Relaxed structures from a DFT study of the gas-phase protolysis Rh(Me-amd)(CO)2 + HCl → RhCl(CO)2 + HMe-amd; HMe-amd: N,N'-dimethylacetamidine, Me-amd: N,N'-dimethylacetamidinate

They can include metastable forms and fragments. Learned potentials proposed many of the starting structures.

The products' complex (6 C, 1 Cl, 10 H, 2 N, 2 O and 1 Rh atoms, singlet), relaxed in ωB97X-D3(BJ):
22
pbc="F F F"
Rh 0.395 -0.316 -2.169
C 2.177 -0.351 0.29
H 2.815 -0.276 -0.6
H 2.524 0.407 1.009
H 2.327 -1.353 0.73
N 0.791 -0.14 -0.113
C -0.111 0.139 0.776
C 0.197 0.205 2.249
H 0.962 -0.529 2.528
H -0.699 0.02 2.854
H 0.576 1.209 2.501
N -1.38 0.386 0.383
C -2.418 0.936 1.236
H -2.733 0.218 2.01
H -2.115 1.878 1.722
H -3.292 1.147 0.606
C 0.051 -0.371 -4.009
O -0.168 -0.373 -5.125
C 0.782 -2.127 -2.072
O 1.002 -3.245 -1.983
Cl -0.22 1.944 -2.213
H -1.463 0.592 -0.607

The reactants' complex (6 C, 1 Cl, 10 H, 2 N, 2 O and 1 Rh atoms, singlet), relaxed in ωB97X-D3(BJ):
22
pbc="F F F"
Rh -0.299 -0.852 -1.44
C 1.962 -0.894 0.898
H 2.749 -1.284 0.237
H 2.444 -0.209 1.615
H 1.534 -1.744 1.459
N 0.973 -0.208 0.085
C -0.066 0.444 0.658
C -0.105 0.806 2.113
H 0.817 1.339 2.39
H -0.155 -0.111 2.721
H -0.969 1.435 2.355
N -1.011 0.667 -0.226
C -2.286 1.28 0.081
H -2.926 0.629 0.702
H -2.157 2.244 0.599
H -2.818 1.48 -0.859
C -1.715 -1.121 -2.63
O -2.603 -1.263 -3.332
C 0.724 -2.198 -2.24
O 1.375 -3.015 -2.698
Cl 2.668 1.694 -1.586
H 1.863 0.881 -0.901
